Relaxed structures from a DFT study of a single Mo adatom on Mo(110) with Ni in a quarter of its top layer

They can include metastable forms and reference structures, such as a clean host or a free molecule. Learned potentials proposed many of the starting structures, and made any amorphous part.

A clean slab (Mo60Ni4), relaxed in r2SCAN+rVV10 with the first 32 atoms held:
64
Lattice="10.8887 0 0 -3.6296 10.266 0 0 0 22.2" pbc="T T F"
Mo 0 0 2
Mo 2.722 0 2
Mo 5.444 0 2
Mo 8.166 0 2
Mo -0.907 2.567 2
Mo 1.815 2.567 2
Mo 4.537 2.567 2
Mo 7.259 2.567 2
Mo -1.815 5.133 2
Mo 0.907 5.133 2
Mo 3.63 5.133 2
Mo 6.352 5.133 2
Mo -2.722 7.699 2
Mo 0 7.699 2
Mo 2.722 7.699 2
Mo 5.444 7.699 2
Mo 0.907 1.283 4.223
Mo 3.63 1.283 4.223
Mo 6.352 1.283 4.223
Mo 9.074 1.283 4.223
Mo 0 3.85 4.223
Mo 2.722 3.85 4.223
Mo 5.444 3.85 4.223
Mo 8.166 3.85 4.223
Mo -0.907 6.416 4.223
Mo 1.815 6.416 4.223
Mo 4.537 6.416 4.223
Mo 7.259 6.416 4.223
Mo -1.815 8.983 4.223
Mo 0.907 8.983 4.223
Mo 3.63 8.983 4.223
Mo 6.352 8.983 4.223
Mo 1.836 2.597 6.429
Mo 7.281 2.597 6.429
Mo 3.608 5.103 6.429
Mo 9.052 5.103 6.429
Mo 0.022 7.73 6.429
Mo 5.466 7.73 6.429
Mo 1.793 10.235 6.429
Mo 7.238 10.235 6.429
Mo 2.676 0.033 6.49
Mo 8.12 0.033 6.49
Mo -0.861 2.534 6.49
Mo 4.583 2.534 6.49
Mo 0.861 5.166 6.49
Mo 6.305 5.166 6.49
Mo -2.676 7.667 6.49
Mo 2.769 7.667 6.49
Ni 0.907 1.283 8.378
Ni 6.352 1.283 8.378
Ni -0.907 6.416 8.378
Ni 4.537 6.416 8.378
Mo 2.722 3.85 8.519
Mo 8.166 3.85 8.519
Mo 0.907 8.983 8.519
Mo 6.352 8.983 8.519
Mo 3.63 1.283 8.557
Mo 9.074 1.283 8.557
Mo 0 3.85 8.557
Mo 5.444 3.85 8.557
Mo 1.815 6.416 8.557
Mo 7.259 6.416 8.557
Mo -1.815 8.983 8.557
Mo 3.63 8.983 8.557

A clean slab (Mo60Ni4), relaxed in PBEsol with the first 32 atoms held:
64
Lattice="10.8412 0 0 -3.6138 10.2212 0 0 0 22.1032" pbc="T T F"
Mo 0 0 1.991
Mo 2.71 0 1.991
Mo 5.421 0 1.991
Mo 8.131 0 1.991
Mo -0.903 2.555 1.991
Mo 1.807 2.555 1.991
Mo 4.517 2.555 1.991
Mo 7.228 2.555 1.991
Mo -1.807 5.111 1.991
Mo 0.903 5.111 1.991
Mo 3.614 5.111 1.991
Mo 6.324 5.111 1.991
Mo -2.71 7.666 1.991
Mo 0 7.666 1.991
Mo 2.71 7.666 1.991
Mo 5.421 7.666 1.991
Mo 0.903 1.278 4.204
Mo 3.614 1.278 4.204
Mo 6.324 1.278 4.204
Mo 9.034 1.278 4.204
Mo 0 3.833 4.204
Mo 2.71 3.833 4.204
Mo 5.421 3.833 4.204
Mo 8.131 3.833 4.204
Mo -0.903 6.388 4.204
Mo 1.807 6.388 4.204
Mo 4.517 6.388 4.204
Mo 7.228 6.388 4.204
Mo -1.807 8.944 4.204
Mo 0.903 8.944 4.204
Mo 3.614 8.944 4.204
Mo 6.324 8.944 4.204
Mo 1.828 2.586 6.398
Mo 7.249 2.586 6.398
Mo 3.592 5.08 6.398
Mo 9.013 5.08 6.398
Mo 0.021 7.696 6.398
Mo 5.442 7.696 6.398
Mo 1.785 10.191 6.398
Mo 7.206 10.191 6.398
Mo 2.665 0.032 6.457
Mo 8.086 0.032 6.457
Mo -0.858 2.523 6.457
Mo 4.562 2.523 6.457
Mo 0.858 5.143 6.457
Mo 6.279 5.143 6.457
Mo -2.665 7.634 6.457
Mo 2.755 7.634 6.457
Ni 0.903 1.278 8.344
Ni 6.324 1.278 8.344
Ni -0.903 6.388 8.344
Ni 4.517 6.388 8.344
Mo 3.614 1.278 8.512
Mo 9.034 1.278 8.512
Mo 0 3.833 8.512
Mo 2.71 3.833 8.479
Mo 5.421 3.833 8.512
Mo 8.131 3.833 8.479
Mo 1.807 6.388 8.512
Mo 7.228 6.388 8.512
Mo -1.807 8.944 8.512
Mo 0.903 8.944 8.479
Mo 3.614 8.944 8.512
Mo 6.324 8.944 8.479

A clean slab (Mo60Ni4), relaxed in RPBE with the first 32 atoms held:
64
Lattice="10.9981 0 0 -3.666 10.3691 0 0 0 22.4231" pbc="T T F"
Mo 0 0 2.02
Mo 2.749 0 2.02
Mo 5.499 0 2.02
Mo 8.249 0 2.02
Mo -0.916 2.592 2.02
Mo 1.833 2.592 2.02
Mo 4.583 2.592 2.02
Mo 7.332 2.592 2.02
Mo -1.833 5.185 2.02
Mo 0.916 5.185 2.02
Mo 3.666 5.185 2.02
Mo 6.416 5.185 2.02
Mo -2.749 7.777 2.02
Mo 0 7.777 2.02
Mo 2.75 7.777 2.02
Mo 5.499 7.777 2.02
Mo 0.916 1.296 4.265
Mo 3.666 1.296 4.265
Mo 6.416 1.296 4.265
Mo 9.165 1.296 4.265
Mo 0 3.888 4.265
Mo 2.749 3.888 4.265
Mo 5.499 3.888 4.265
Mo 8.249 3.888 4.265
Mo -0.916 6.481 4.265
Mo 1.833 6.481 4.265
Mo 4.582 6.481 4.265
Mo 7.332 6.481 4.265
Mo -1.833 9.073 4.265
Mo 0.916 9.073 4.265
Mo 3.666 9.073 4.265
Mo 6.416 9.073 4.265
Mo 1.855 2.624 6.494
Mo 7.354 2.624 6.494
Mo 3.644 5.153 6.494
Mo 9.143 5.153 6.494
Mo 0.022 7.808 6.494
Mo 5.521 7.808 6.494
Mo 1.811 10.338 6.494
Mo 7.31 10.338 6.494
Mo 2.701 0.035 6.557
Mo 8.2 0.035 6.557
Mo -0.868 2.558 6.557
Mo 4.631 2.558 6.557
Mo 0.868 5.219 6.557
Mo 6.367 5.219 6.557
Mo -2.701 7.742 6.557
Mo 2.799 7.742 6.557
Ni 0.916 1.296 8.497
Ni 6.416 1.296 8.497
Ni -0.916 6.481 8.497
Ni 4.582 6.481 8.497
Mo 3.666 1.296 8.633
Mo 9.165 1.296 8.633
Mo 0 3.888 8.633
Mo 2.749 3.888 8.6
Mo 5.499 3.888 8.633
Mo 8.249 3.888 8.6
Mo 1.833 6.481 8.633
Mo 7.332 6.481 8.633
Mo -1.833 9.073 8.633
Mo 0.916 9.073 8.6
Mo 3.666 9.073 8.633
Mo 6.416 9.073 8.6
